Relaxed structures: Pnma PdSi(111) on P21/m V2O5(001)

2 cells of PdSi(111) on 4 of V2O5(001), with [01-1] along [010]; the film is strained by +1.2% and −1.8% in the plane and +0.3% along its normal. The learned potential PET-MAD placed the film on the substrate, for up to three pairs of terminations. DFT then relaxed up to 6 Å on each side of the interface, with the rest of the substrate held and the rest of the film rigid, and the same atoms of each slab alone.

The strained slab of Pnma PdSi(111) alone (40 Pd and 40 Si atoms), relaxed in r2SCAN+rVV10:
80
Lattice="-7.0981 0 0 -3.549 -12.4964 0 0 0 25.6" pbc="T T F"
Pd -5.221 -12.486 6.778
Pd -3.447 -6.237 6.778
Si -3.515 -8.587 7.162
Si -1.74 -2.339 7.162
Si -7.377 -11.819 7.359
Si -5.602 -5.571 7.359
Si -6.876 -7.668 7.545
Si -5.101 -1.419 7.545
Pd -5.696 -9.782 7.572
Pd -3.921 -3.534 7.572
Si -3.561 -11.089 7.81
Pd -8.568 -9.803 7.761
Si -1.786 -4.841 7.81
Pd -6.793 -3.555 7.761
Pd -8.965 -7.241 8.775
Pd -7.191 -0.993 8.775
Pd -4.788 -7.506 9.083
Pd -3.013 -1.258 9.083
Si -5.02 -9.879 9.817
Si -3.246 -3.63 9.817
Pd -7.171 -11.127 10.001
Pd -5.396 -4.878 10.001
Si -6.917 -6.945 10.126
Si -5.143 -0.697 10.126
Si -8.562 -9.17 10.169
Si -6.788 -2.922 10.169
Pd -10.081 -11.222 10.346
Pd -8.306 -4.974 10.346
Si -5.121 -12.459 10.54
Si -3.346 -6.21 10.54
Pd -3.564 -8.652 11.386
Pd -1.79 -2.404 11.386
Pd -6.471 -8.857 11.629
Pd -4.696 -2.609 11.629
Si -6.677 -11.294 12.422
Si -4.902 -5.046 12.422
Pd -7.071 -6.267 12.639
Pd -5.297 -0.019 12.639
Si -3.134 -10.547 12.823
Si -8.575 -8.365 12.778
Si -1.36 -4.299 12.823
Si -6.801 -2.116 12.778
Pd -2.862 -6.393 12.964
Pd -1.088 -0.145 12.964
Si -5.031 -7.619 13.178
Si -3.257 -1.371 13.178
Pd -5.243 -10.05 13.969
Pd -3.469 -3.802 13.969
Pd -8.137 -10.248 14.219
Pd -6.362 -4 14.219
Si -6.57 -6.444 15.032
Si -4.795 -0.196 15.032
Pd -8.715 -7.66 15.216
Pd -6.94 -1.412 15.216
Si -3.138 -9.724 15.404
Si -1.364 -3.476 15.404
Si -4.774 -11.948 15.482
Si -2.999 -5.7 15.482
Pd -4.516 -7.776 15.572
Pd -2.741 -1.528 15.572
Si -6.688 -9.002 15.784
Si -4.914 -2.754 15.784
Pd -6.906 -11.404 16.476
Pd -5.132 -5.156 16.476
Pd -9.8 -11.637 16.794
Pd -8.026 -5.389 16.794
Si -8.157 -7.816 17.705
Si -6.383 -1.568 17.705
Pd -3.147 -9.074 17.82
Pd -1.372 -2.826 17.82
Si -4.806 -11.201 18.02
Pd -6.039 -9.13 18.043
Si -3.032 -4.953 18.02
Pd -4.265 -2.882 18.043
Si -4.312 -7.021 18.172
Si -2.537 -0.773 18.172
Si -8.2 -10.332 18.396
Si -6.425 -4.084 18.396
Pd -6.484 -6.432 18.793
Pd -4.71 -0.184 18.793
